Relaxed surfaces of La2S3 (Pnma)

Miller indices refer to the conventional cell with roughly a = 7.6 Å, b = 4.2 Å, c = 15.9 Å. A slab's termination, or an adsorbate's site, needn't be the most stable one. Unless it was free, the lattice is the bulk crystal's, which may come from another functional.

A (100) slab (8 La and 12 S atoms), relaxed in RPBE with the first 8 atoms held:
20
Lattice="4.1923 0 0 0 16.0617 0 0 0 23.1357" pbc="T T F"
La 3.144 4.734 10.431
S 3.144 11.556 10.437
S 1.048 6.943 10.578
S 3.144 1.744 11.455
S 1.048 14.317 11.68
S 3.144 9.119 12.558
S 1.048 4.506 12.698
La 1.048 11.328 12.704
S 1.048 10.117 8.035
S 3.144 14.964 8.525
S 1.048 3.507 8.931
La 1.048 12.883 8.98
La 3.144 8.953 9.532
La 1.048 0.805 9.743
La 3.144 15.256 13.393
La 1.048 7.109 13.603
La 3.144 3.178 14.156
S 3.144 12.555 14.205
S 1.048 1.097 14.611
S 3.144 5.945 15.101

A (100) slab (8 La and 12 S atoms), relaxed in RPBE with the first 11 atoms held:
20
Lattice="4.1923 0 0 0 16.0617 0 0 0 23.1357" pbc="T T F"
S 1.048 10.117 6.785
S 3.144 14.964 7.275
S 1.048 3.507 7.681
La 1.048 12.883 7.73
La 3.144 8.953 8.282
La 1.048 0.805 8.493
La 3.144 4.734 9.181
S 3.144 11.556 9.187
S 1.048 6.943 9.328
S 3.144 1.744 10.205
S 1.048 14.317 10.43
S 1.048 4.378 11.362
La 1.048 11.531 11.619
S 3.144 9.181 11.688
La 3.144 15.362 12.138
La 1.048 7.088 12.36
La 3.144 3.181 12.907
S 3.144 12.731 13.083
S 1.048 1.102 13.382
S 3.144 5.875 13.842

A (100) slab with N added as an adsorbate (16 La, 1 N and 24 S atoms, net moment 1 μB), relaxed in RPBE with the first 22 atoms held:
41
Lattice="8.3846 0 0 0 16.0617 0 0 0 23.1357" pbc="T T F"
S 1.048 10.117 6.785
S 5.24 10.117 6.785
S 3.144 14.964 7.275
S 7.337 14.964 7.275
S 1.048 3.507 7.681
S 5.24 3.507 7.681
La 1.048 12.883 7.73
La 5.24 12.883 7.73
La 3.144 8.953 8.282
La 7.337 8.953 8.282
La 1.048 0.805 8.493
La 5.24 0.805 8.493
La 3.144 4.734 9.181
La 7.337 4.734 9.181
S 3.144 11.556 9.187
S 7.337 11.556 9.187
S 1.048 6.943 9.328
S 5.24 6.943 9.328
S 3.144 1.744 10.205
S 7.337 1.744 10.205
S 1.048 14.317 10.43
S 5.24 14.317 10.43
S 1.051 4.381 11.362
S 5.225 4.384 11.36
La 0.96 11.574 11.578
S 3.137 9.184 11.676
La 5.241 11.541 11.67
S 7.314 9.226 11.795
La 3.157 15.379 12.14
La 7.355 15.261 12.197
La 1.045 7.088 12.372
La 5.228 7.087 12.37
N 7.401 12.757 12.528
La 3.14 3.183 12.914
La 7.324 3.151 12.886
S 3.025 12.747 13.091
S 1.044 1.073 13.383
S 5.223 1.12 13.385
S 7.33 5.858 13.829
S 3.136 5.882 13.857
S 6.472 13.013 13.887

A (100) slab with N added as an adsorbate (16 La, 1 N and 24 S atoms, net moment 1 μB), relaxed in RPBE with the first 22 atoms held:
41
Lattice="8.3846 0 0 0 16.0617 0 0 0 23.1357" pbc="T T F"
S 1.048 10.117 6.785
S 5.24 10.117 6.785
S 3.144 14.964 7.275
S 7.337 14.964 7.275
S 1.048 3.507 7.681
S 5.24 3.507 7.681
La 1.048 12.883 7.73
La 5.24 12.883 7.73
La 3.144 8.953 8.282
La 7.337 8.953 8.282
La 1.048 0.805 8.493
La 5.24 0.805 8.493
La 3.144 4.734 9.181
La 7.337 4.734 9.181
S 3.144 11.556 9.187
S 7.337 11.556 9.187
S 1.048 6.943 9.328
S 5.24 6.943 9.328
S 3.144 1.744 10.205
S 7.337 1.744 10.205
S 1.048 14.317 10.43
S 5.24 14.317 10.43
S 5.279 4.35 11.318
S 1.045 4.395 11.363
La 1.045 11.546 11.625
La 5.234 11.546 11.63
S 7.323 9.147 11.677
S 3.114 9.187 11.758
La 3.143 15.405 12.138
La 7.34 15.372 12.137
La 5.167 7.047 12.306
La 1.041 7.1 12.396
La 7.364 3.168 12.914
La 3.174 3.29 12.953
S 7.332 12.731 13.089
S 3.141 12.752 13.079
N 3.219 5.846 13.271
S 1.053 1.104 13.365
S 5.249 1.131 13.389
S 7.238 5.876 13.853
S 2.327 5.529 14.638

A (100) slab with N added as an adsorbate (16 La, 1 N and 24 S atoms, net moment 1 μB), relaxed in RPBE with the first 22 atoms held:
41
Lattice="8.3846 0 0 0 16.0617 0 0 0 23.1357" pbc="T T F"
S 1.048 10.117 6.785
S 5.24 10.117 6.785
S 3.144 14.964 7.275
S 7.337 14.964 7.275
S 1.048 3.507 7.681
S 5.24 3.507 7.681
La 1.048 12.883 7.73
La 5.24 12.883 7.73
La 3.144 8.953 8.282
La 7.337 8.953 8.282
La 1.048 0.805 8.493
La 5.24 0.805 8.493
La 3.144 4.734 9.181
La 7.337 4.734 9.181
S 3.144 11.556 9.187
S 7.337 11.556 9.187
S 1.048 6.943 9.328
S 5.24 6.943 9.328
S 3.144 1.744 10.205
S 7.337 1.744 10.205
S 1.048 14.317 10.43
S 5.24 14.317 10.43
S 1.184 4.41 11.361
S 5.391 4.353 11.401
La 1.022 11.572 11.63
La 5.244 11.551 11.626
S 3.211 9.181 11.676
S 7.384 9.212 11.693
La 3.099 15.311 12.1
La 7.21 15.473 12.206
La 1.164 7.144 12.348
La 5.309 7.098 12.364
La 3.325 3.038 12.905
N 4.863 0.705 12.957
La 7.59 3.382 12.969
S 3.136 12.686 13.108
S 7.317 12.818 13.091
S 1.117 1.158 13.395
S 3.241 5.839 13.799
S 7.466 6.002 13.891
S 5.624 1.457 14.224

A (100) slab (16 La and 24 S atoms), relaxed in RPBE with the first 22 atoms held:
40
Lattice="8.3846 0 0 0 16.0617 0 0 0 23.1357" pbc="T T F"
S 1.048 10.117 6.785
S 5.24 10.117 6.785
S 3.144 14.964 7.275
S 7.337 14.964 7.275
S 1.048 3.507 7.681
S 5.24 3.507 7.681
La 1.048 12.883 7.73
La 5.24 12.883 7.73
La 3.144 8.953 8.282
La 7.337 8.953 8.282
La 1.048 0.805 8.493
La 5.24 0.805 8.493
La 3.144 4.734 9.181
La 7.337 4.734 9.181
S 3.144 11.556 9.187
S 7.337 11.556 9.187
S 1.048 6.943 9.328
S 5.24 6.943 9.328
S 3.144 1.744 10.205
S 7.337 1.744 10.205
S 1.048 14.317 10.43
S 5.24 14.317 10.43
S 1.048 4.379 11.361
S 5.239 4.379 11.361
La 1.04 11.53 11.622
La 5.233 11.531 11.622
S 3.139 9.181 11.69
S 7.335 9.183 11.696
La 3.144 15.361 12.137
La 7.336 15.361 12.139
La 1.046 7.089 12.362
La 5.239 7.089 12.361
La 3.144 3.181 12.907
La 7.336 3.18 12.905
S 3.137 12.731 13.083
S 7.328 12.731 13.086
S 1.048 1.103 13.382
S 5.24 1.103 13.383
S 3.143 5.874 13.842
S 7.334 5.872 13.841
